Relaxed structures from a DFT study of the gas-phase ligand exchange PtF6 + BH3 → PtHF5 + BH2F

They can include metastable forms and fragments. Learned potentials proposed many of the starting structures.

The products' complex (1 B, 6 F, 3 H and 1 Pt atoms, triplet), relaxed in ωB97X-D3(BJ):
11
pbc="F F F"
Pt -0.459 -1.027 0.48
F -1.947 -0.57 -0.537
F 1.6 0.784 -0.835
F -0.753 -2.831 0.26
F 1.067 -1.309 1.502
F -0.145 0.911 0.715
F 0.767 -0.932 -1.339
B 0.531 1.658 -0.534
H -0.328 1.699 -1.372
H 0.976 2.679 -0.068
H -1.31 -1.063 1.727

The reactants' complex (1 B, 6 F, 3 H and 1 Pt atoms, triplet), relaxed in ωB97X-D3(BJ):
11
pbc="F F F"
Pt 0.022 -1.233 -0.132
F -1.467 -0.449 -0.953
F 0.164 0.498 1.065
F -1.084 -2.021 1.133
F 1.529 -1.934 0.694
F -0.109 -2.742 -1.204
F 1.106 -0.362 -1.385
B 0.028 1.806 0.546
H -0.787 1.845 -0.437
H 0.121 2.699 1.318
H 0.477 1.894 -0.646
